Relaxed surfaces of RbLiO (Pnma)

Miller indices refer to the conventional cell with roughly a = 9.9 Å, b = 3.5 Å, c = 6.1 Å. A slab's termination, or an adsorbate's site, needn't be the most stable one. Unless it was free, the lattice is the bulk crystal's, which may come from another functional.

A (100) slab (8 Li, 8 O and 8 Rb atoms), relaxed in r2SCAN:
24
Lattice="3.5493 0 0 0 6.1175 0 0 0 33.9365" pbc="T T F"
Rb 2.662 6.047 8.075
O 0.887 1.824 9.076
Li 2.662 2.517 9.215
Li 0.887 3.585 9.879
O 2.662 4.213 10.149
Rb 0.887 0.112 11.244
Rb 2.662 3.194 12.88
O 0.887 1.156 13.905
Li 2.662 0.569 14.214
Li 0.887 5.572 14.818
O 2.662 4.988 15.12
Rb 0.887 2.93 16.11
Rb 2.662 5.989 17.826
O 0.887 1.929 18.816
Li 2.662 2.514 19.118
Li 0.887 3.628 19.722
O 2.662 4.215 20.032
Rb 0.887 0.135 21.057
Rb 2.662 3.17 22.693
O 0.887 1.154 23.788
Li 2.662 0.526 24.057
Li 0.887 5.575 24.721
O 2.662 4.882 24.86
Rb 0.887 2.988 25.862

A (011) slab (16 Li, 16 O and 16 Rb atoms), relaxed in r2SCAN:
48
Lattice="7.0726 0 0 0 9.8988 0 0 0 27.182" pbc="T T F"
Rb 4.935 1.544 8.184
Rb 1.399 3.405 8.184
Li 4.486 5.105 8.185
Li 0.95 9.743 8.185
O 2.303 0.794 8.871
O 5.839 4.156 8.871
O 3.065 5.484 9.213
O 6.601 9.364 9.213
Rb 0.414 6.539 9.484
Rb 3.95 8.309 9.484
Li 0.923 0.479 10.158
Li 4.459 4.47 10.158
Li 2.638 5.269 11.049
Li 6.175 9.579 11.049
Rb 3.276 1.595 11.441
Rb 6.812 3.355 11.441
O 0.515 0.683 11.936
O 4.051 4.266 11.936
O 1.242 5.616 12.241
O 4.779 9.232 12.241
Rb 5.611 6.543 12.667
Rb 2.075 8.305 12.667
Li 6.179 0.354 13.126
Li 2.643 4.596 13.126
Li 0.815 5.303 14.056
Li 4.352 9.545 14.056
Rb 1.383 1.594 14.515
Rb 4.92 3.356 14.515
O 5.752 0.667 14.941
O 2.216 4.283 14.941
O 6.48 5.633 15.246
O 2.944 9.216 15.246
Rb 3.719 6.544 15.741
Rb 0.183 8.304 15.741
Li 4.356 0.32 16.133
Li 0.82 4.629 16.133
Li 6.072 5.429 17.024
Li 2.535 9.42 17.024
Rb 6.581 1.59 17.698
Rb 3.044 3.36 17.698
O 3.929 0.535 17.969
O 0.393 4.415 17.969
O 4.692 5.743 18.311
O 1.155 9.105 18.311
Li 2.508 0.156 18.997
Li 6.045 4.794 18.997
Rb 2.059 6.494 18.998
Rb 5.596 8.354 18.998

A (301) slab (16 Li, 16 O and 16 Rb atoms), relaxed in r2SCAN with the first 22 atoms held:
48
Lattice="3.5493 0 0 0 20.852 0 0 0 26.8293" pbc="T T F"
Li 2.662 3.067 11.411
Rb 0.887 10.221 11.842
Rb 2.662 6.693 11.94
Li 2.662 14.434 11.919
O 0.887 15.099 11.916
Rb 0.887 0.062 11.985
O 2.662 12.507 12.009
Li 0.887 13.172 12.006
Rb 2.662 17.385 12.083
Li 0.887 3.688 12.514
O 2.662 4.051 13.071
O 0.887 8.088 13.758
Li 2.662 8.451 14.315
Rb 0.887 15.605 14.746
Rb 2.662 12.077 14.844
Li 2.662 19.819 14.823
O 0.887 20.484 14.821
Rb 0.887 5.446 14.89
O 2.662 17.891 14.913
Li 0.887 18.556 14.91
Rb 2.662 1.918 14.988
Li 0.887 9.072 15.418
Rb 0.887 4.983 8.902
Li 2.662 8.925 8.906
Rb 2.662 1.386 9.03
Li 0.887 7.75 9.128
O 0.887 9.668 9.141
Rb 2.662 11.689 9.138
Li 2.662 18.194 9.079
O 2.662 7.027 9.21
Rb 0.887 15.266 9.213
O 0.887 17.638 9.151
Li 0.887 19.349 9.737
O 2.662 19.924 10.128
O 0.887 2.773 10.766
O 2.662 9.365 16.063
O 0.887 13.067 16.701
Li 2.662 13.642 17.092
O 0.887 5.112 17.619
Rb 2.662 17.725 17.616
Rb 0.887 0.45 17.692
O 2.662 2.471 17.688
Li 2.662 4.388 17.702
Li 0.887 14.797 17.75
O 2.662 15.352 17.678
Rb 0.887 10.753 17.799
Li 0.887 3.214 17.924
Rb 2.662 7.156 17.928

A (100) slab (12 Li, 12 O and 12 Rb atoms), relaxed in r2SCAN with the first 14 atoms held:
36
Lattice="3.5493 0 0 0 6.1175 0 0 0 43.8354" pbc="T T F"
Rb 0.887 2.907 16.088
Rb 2.662 5.966 17.849
O 0.887 1.94 18.787
Li 2.662 2.524 19.105
Li 0.887 3.594 19.781
O 2.662 4.178 20.099
Rb 0.887 0.151 21.037
Rb 2.662 3.21 22.798
O 0.887 1.119 23.736
Li 2.662 0.535 24.055
Li 0.887 5.582 24.73
O 2.662 4.999 25.048
Rb 0.887 2.907 25.987
Rb 2.662 5.966 27.748
Rb 2.662 6.038 8.071
O 0.887 1.816 9.072
Li 2.662 2.507 9.214
Li 0.887 3.576 9.874
O 2.662 4.205 10.144
Rb 0.887 0.102 11.239
Rb 2.662 3.187 12.877
O 0.887 1.143 13.897
Li 2.662 0.557 14.209
Li 0.887 5.565 14.823
O 2.662 4.983 15.122
O 0.887 1.924 28.714
Li 2.662 2.506 29.013
Li 0.887 3.616 29.627
O 2.662 4.202 29.939
Rb 0.887 0.129 30.958
Rb 2.662 3.16 32.596
O 0.887 1.146 33.691
Li 2.662 0.517 33.961
Li 0.887 5.566 34.621
O 2.662 4.875 34.763
Rb 0.887 2.979 35.764
